Relaxed structures: Mg14InBi

One point defect at a time was put into Mg14InBi: Mg vacancy (next to 2 In and 10 Mg); In interstitial; He interstitial. The perfect cell has 48 atoms. Its lattice was held, and the atoms relaxed.

A neutral Mg vacancy (next to 2 In and 10 Mg) in Mg14InBi (P-6m2), 48-atom cell, relaxed in r2SCAN:
{"group": "Amm2", "cell": {"a": 10.237, "b": 19.31, "c": 11.149}, "sites": [["Bi", "2b", 0.5, 0, 0.9982], ["Bi", "4e", 0.5, 0.1658, 0.5002], ["In", "2a", 0, 0, 0.0018], ["In", "4d", 0, 0.1673, 0.502], ["Mg", "2b", 0.5, 0, 0.5003], ["Mg", "4c", 0.246, 0, 0.8277], ["Mg", "4c", 0.2501, 0, 0.334], ["Mg", "4d", 0, 0.0826, 0.2555], ["Mg", "4d", 0, 0.0835, 0.7507], ["Mg", "4d", 0, 0.1665, 0.0008], ["Mg", "4d", 0, 0.2499, 0.2515], ["Mg", "4e", 0.5, 0.0825, 0.2492], ["Mg", "4e", 0.5, 0.0834, 0.7477], ["Mg", "4e", 0.5, 0.1664, 0.9992], ["Mg", "4e", 0.5, 0.2498, 0.2503], ["Mg", "8f", 0.2387, 0.0801, 0.5814], ["Mg", "8f", 0.2454, 0.0849, 0.086], ["Mg", "8f", 0.246, 0.1662, 0.3304], ["Mg", "8f", 0.2462, 0.2482, 0.0852], ["Mg", "8f", 0.2503, 0.1662, 0.8327]]}

A neutral Mg vacancy (next to 2 In and 10 Mg) in Mg14InBi (P-6m2), 48-atom cell, relaxed in PBEsol:
{"group": "Amm2", "cell": {"a": 10.208, "b": 19.294, "c": 11.14}, "sites": [["Bi", "2b", 0.5, 0, 0.0017], ["Bi", "4e", 0.5, 0.1657, 0.4997], ["In", "2a", 0, 0, 0.9985], ["In", "4d", 0, 0.1674, 0.4982], ["Mg", "2b", 0.5, 0, 0.4997], ["Mg", "4c", 0.2463, 0, 0.1721], ["Mg", "4c", 0.25, 0, 0.6657], ["Mg", "4d", 0, 0.0824, 0.7435], ["Mg", "4d", 0, 0.0836, 0.2491], ["Mg", "4d", 0, 0.1663, 0.9995], ["Mg", "4d", 0, 0.2499, 0.2484], ["Mg", "4e", 0.5, 0.0826, 0.7505], ["Mg", "4e", 0.5, 0.0834, 0.2525], ["Mg", "4e", 0.5, 0.1664, 0.0008], ["Mg", "4e", 0.5, 0.2499, 0.7498], ["Mg", "8f", 0.2383, 0.08, 0.4189], ["Mg", "8f", 0.2455, 0.0848, 0.9139], ["Mg", "8f", 0.2464, 0.1663, 0.6697], ["Mg", "8f", 0.2464, 0.2483, 0.9149], ["Mg", "8f", 0.2506, 0.1661, 0.1675]]}

A neutral In interstitial in Mg14InBi (P-6m2), 48-atom cell, relaxed in r2SCAN:
49
Lattice="0 0 10.2371 9.6552 5.5744 0 -9.6552 5.5744 0" pbc="T T T"
In -0.112 3.701 0.025
Mg -1.661 6.449 0.002
Mg 8.095 6.449 0.003
In -3.106 9.269 0.027
Mg -3.463 3.674 0.082
Mg 0.237 9.249 0.08
In 3.232 8.16 0.907
Mg -6.437 5.398 2.298
Mg -1.579 2.731 2.503
Mg 1.686 2.795 2.499
Mg 4.753 2.789 2.491
Mg -3.205 5.532 2.538
Mg -1.634 8.305 2.504
Mg -0.013 11.107 2.541
Mg -0.038 5.561 2.553
Mg 3.222 5.625 2.573
Mg 6.476 5.56 2.554
Mg -4.538 2.697 2.89
Mg 1.328 8.27 2.88
Mg 1.543 0.924 4.913
Mg -4.757 6.499 4.908
Mg -1.62 0.986 5.127
Mg 3.221 3.626 5.143
Bi -0.014 3.719 5.113
Bi -6.436 3.764 5.144
Mg -1.595 6.559 5.126
Bi -3.203 9.295 5.113
Mg -3.151 3.79 5.239
Mg 1.633 6.41 5.184
Mg 4.806 6.414 5.192
Mg -0.066 9.365 5.232
Mg -6.428 6.247 7.246
Mg 1.518 2.992 7.725
Mg 4.921 2.999 7.728
Mg -9.508 5.605 7.699
Mg -3.356 5.61 7.696
Mg -0.129 5.638 7.678
Mg 3.216 5.588 7.682
Mg 6.569 5.642 7.675
Mg 1.577 8.274 7.657
Mg 4.846 8.285 7.67
Mg -1.713 2.795 7.805
Mg -1.509 8.37 7.8
In -6.469 4.543 9.284
Mg 5.008 6.245 10.15
Mg 1.541 1.121 10.227
Mg 3.216 3.722 10.221
Mg 1.432 6.257 10.155
Mg -4.774 6.682 10.213

A neutral In interstitial in Mg14InBi (P-6m2), 48-atom cell, relaxed in PBEsol:
49
Lattice="0 0 10.2077 9.6472 5.5698 0 -9.6472 5.5698 0" pbc="T T T"
Mg 1.527 1.127 -0.001
In -0.13 3.694 0.029
In -3.084 9.255 0.031
Mg -3.459 3.675 0.08
Mg 0.236 9.245 0.078
In 3.233 8.135 0.869
Mg -6.432 5.401 2.293
Mg -1.587 2.727 2.5
Mg 1.682 2.799 2.499
Mg 4.752 2.793 2.49
Mg -3.199 5.527 2.529
Mg -0.037 5.561 2.547
Mg 6.469 5.56 2.548
Mg -1.623 8.296 2.501
Mg -0.016 11.097 2.534
Mg 3.22 5.617 2.571
Mg -4.544 2.699 2.878
Mg 1.338 8.266 2.865
Mg 1.538 0.922 4.894
Mg -4.749 6.492 4.887
Mg -1.61 0.978 5.112
Mg 3.219 3.622 5.136
Bi -0.018 3.714 5.095
Bi -6.432 3.761 5.146
Mg -1.601 6.547 5.111
Bi -3.197 9.285 5.095
Mg -3.157 3.782 5.225
Mg 1.634 6.406 5.167
Mg 4.8 6.41 5.176
Mg -0.057 9.352 5.217
Mg -6.42 6.276 7.216
Mg -0.138 5.633 7.647
Mg 6.574 5.638 7.644
Mg 1.572 8.257 7.647
Mg 1.504 2.998 7.712
Mg 4.929 3.008 7.717
Mg -9.489 5.6 7.673
Mg -3.361 5.605 7.67
Mg 3.213 5.582 7.662
Mg 4.843 8.27 7.662
Mg -1.715 2.795 7.777
Mg -1.505 8.365 7.772
In -6.47 4.562 9.255
Mg 1.418 6.236 10.121
Mg 5.017 6.22 10.114
Mg 3.212 3.718 10.198
Mg -1.664 6.44 10.205
Mg 8.092 6.44 10.206
Mg -4.76 6.68 10.19

A neutral He interstitial in Mg14InBi (P-6m2), 48-atom cell, relaxed in r2SCAN:
49
Lattice="0 0 10.2371 9.6552 5.5744 0 -9.6552 5.5744 0" pbc="T T T"
Mg 1.551 0.967 0.013
Mg 4.831 6.434 0.013
Mg -0.01 0.009 2.541
Mg -1.659 2.765 2.485
Mg 1.632 2.779 2.502
Mg -6.448 5.626 2.481
Mg -3.209 5.58 2.53
Mg 0.019 5.64 2.493
Mg 3.221 5.561 2.541
Mg 6.442 5.598 2.502
Mg -4.872 8.33 2.485
Mg -1.543 8.345 2.493
Mg 4.867 8.326 2.481
Mg 1.599 8.356 2.478
Bi -6.432 3.719 5.041
Mg 1.581 0.947 5.081
Mg -3.217 3.716 5.084
Bi -0.023 3.739 5.087
Mg 3.211 3.706 5.099
Mg -4.827 6.505 5.084
Mg -1.586 6.517 5.08
Mg 1.638 6.516 5.095
Mg 4.829 6.47 5.081
Mg 8.033 6.502 5.099
Bi -3.21 9.259 5.087
Mg 0.025 9.309 5.095
He -5.029 4.529 7.521
Mg -0.036 0.031 7.653
Mg -1.671 2.783 7.697
Mg 1.558 2.852 7.707
Mg 3.227 5.528 7.653
Mg 6.467 5.498 7.707
Mg -3.031 5.682 7.662
Mg 0.055 5.674 7.701
Mg -6.661 5.831 7.726
Mg 4.938 8.039 7.726
Mg -4.863 8.31 7.697
Mg -1.496 8.359 7.701
Mg 1.644 8.382 7.696
In -6.423 3.724 10.208
Mg -3.231 3.725 10.205
In -0.029 3.748 10.228
Mg 3.201 3.697 10.214
Mg -4.826 6.488 10.205
Mg -1.577 6.522 10.234
Mg 1.648 6.52 10.214
Mg 8.02 6.498 10.214
In -3.206 9.25 10.228
Mg 0.034 9.316 10.214

A neutral He interstitial in Mg14InBi (P-6m2), 48-atom cell, relaxed in PBEsol:
49
Lattice="0 0 10.2077 9.6472 5.5698 0 -9.6472 5.5698 0" pbc="T T T"
Mg 1.547 0.963 0.013
Mg 4.823 6.428 0.013
Mg -0.011 0.008 2.534
Mg -1.663 2.765 2.48
Mg 1.627 2.778 2.493
Mg -6.444 5.621 2.48
Mg -3.209 5.574 2.526
Mg 0.019 5.635 2.485
Mg 3.217 5.556 2.534
Mg 6.435 5.59 2.493
Mg -4.868 8.317 2.48
Mg -1.542 8.338 2.485
Mg 1.597 8.348 2.472
Mg 4.862 8.318 2.48
Bi -6.422 3.719 5.045
Mg 1.573 0.949 5.059
Mg -3.218 3.717 5.079
Bi -0.026 3.74 5.07
Mg 3.207 3.7 5.083
Mg -4.822 6.495 5.079
Mg -1.577 6.516 5.059
Mg 1.64 6.511 5.08
Mg 4.824 6.458 5.059
Mg 8.023 6.497 5.083
Bi -3.206 9.247 5.07
Mg 0.028 9.305 5.08
He -4.989 4.546 7.525
Mg -0.045 0.034 7.629
Mg 3.223 5.514 7.629
Mg -3.012 5.687 7.632
Mg -1.672 2.779 7.675
Mg 1.55 2.854 7.685
Mg 6.462 5.486 7.685
Mg 0.062 5.672 7.675
Mg -6.674 5.826 7.689
Mg 4.924 8.017 7.689
Mg -4.861 8.302 7.675
Mg -1.488 8.357 7.675
Mg 1.65 8.379 7.676
In -6.415 3.723 10.183
Mg -3.234 3.726 10.169
In -0.032 3.747 10.2
Mg 3.199 3.696 10.187
Mg -4.822 6.476 10.169
Mg -1.581 6.514 10.205
Mg 1.652 6.512 10.184
Mg 8.016 6.492 10.187
In -3.203 9.238 10.2
Mg 0.034 9.314 10.184
